Relaxed surfaces of RbO (Immm)

Miller indices refer to the conventional cell with roughly a = 4.2 Å, b = 7.1 Å, c = 6.0 Å. A slab's termination, or an adsorbate's site, needn't be the most stable one. Unless it was free, the lattice is the bulk crystal's, which may come from another functional.

A (011) slab (6 O and 6 Rb atoms), relaxed in r2SCAN:
12
Lattice="4.1802 0 0 2.0901 4.6301 0 0 0 27.2623" pbc="T T F"
Rb 4.18 1.434 7.928
O 2.09 3.223 8.512
O 2.09 2.177 9.6
Rb 4.18 4.012 10.18
Rb 2.09 2.139 12.514
O 4.18 3.939 13.058
O 4.18 2.962 14.204
Rb 4.18 0.132 14.748
Rb 4.18 2.89 17.082
O 4.18 0.094 17.662
O 2.09 3.678 18.75
Rb 2.09 0.837 19.334

A (031) slab (14 O and 14 Rb atoms), relaxed in r2SCAN:
28
Lattice="4.1802 0 0 2.0901 9.6522 0 0 0 32.2512" pbc="T T F"
Rb 4.18 1.028 8.159
O 2.09 2.273 9.331
O 2.09 0.84 9.806
Rb 2.09 4.942 10.2
Rb 4.18 2.061 11.286
O 4.18 6.13 11.581
O 4.18 4.692 12.01
Rb 4.18 8.808 12.139
Rb 2.09 6.045 13.426
O 4.18 0.504 13.597
O 2.09 8.746 14.123
Rb 4.18 3.258 14.547
Rb 2.09 0.381 15.439
O 2.09 4.579 15.853
O 2.09 3.174 16.398
Rb 2.09 7.372 16.812
Rb 4.18 4.495 17.704
O 4.18 8.659 18.128
O 4.18 7.249 18.654
Rb 2.09 1.707 18.825
Rb 2.09 8.597 20.113
O 4.18 3.06 20.241
O 4.18 1.622 20.67
Rb 4.18 5.692 20.965
Rb 2.09 2.811 22.051
O 2.09 6.913 22.445
O 2.09 5.48 22.92
Rb 4.18 6.725 24.092

A (013) slab (14 O and 14 Rb atoms), relaxed in r2SCAN:
28
Lattice="4.1802 0 0 2.0901 11.0096 0 0 0 28.8749" pbc="T T F"
O 2.09 10.141 8.023
Rb 4.18 8.335 8.193
Rb 2.09 0.559 8.998
O 2.09 9.804 9.491
O 4.18 6.18 9.942
Rb 2.09 4.373 10.09
Rb 2.09 7.587 11.154
O 4.18 5.644 11.348
O 2.09 1.998 11.705
Rb 4.18 0.104 11.989
Rb 4.18 3.398 12.982
O 2.09 1.548 13.147
O 2.09 8.743 13.707
Rb 4.18 6.89 14.031
Rb 4.18 10.243 14.844
O 2.09 8.39 15.168
O 4.18 4.575 15.728
Rb 2.09 2.725 15.893
Rb 2.09 6.019 16.886
O 4.18 4.125 17.17
O 2.09 0.479 17.527
Rb 2.09 9.546 17.721
Rb 4.18 1.75 18.785
O 4.18 10.953 18.933
O 2.09 7.329 19.383
Rb 4.18 5.564 19.877
Rb 4.18 8.798 20.682
O 2.09 6.992 20.852

A (010) slab (8 O and 8 Rb atoms), relaxed in r2SCAN:
16
Lattice="4.1802 0 0 0 5.9887 0 0 0 29.9378" pbc="T T F"
Rb 0 0 8.236
O 2.09 0.752 9.737
O 2.09 5.237 9.737
Rb 2.09 2.994 11.335
Rb 0 0 11.546
O 0 2.243 13.168
O 0 3.745 13.168
Rb 2.09 2.994 14.835
Rb 0 0 15.102
O 2.09 0.751 16.77
O 2.09 5.238 16.77
Rb 2.09 2.994 18.392
Rb 0 0 18.603
O 0 2.242 20.2
O 0 3.746 20.2
Rb 2.09 2.994 21.702
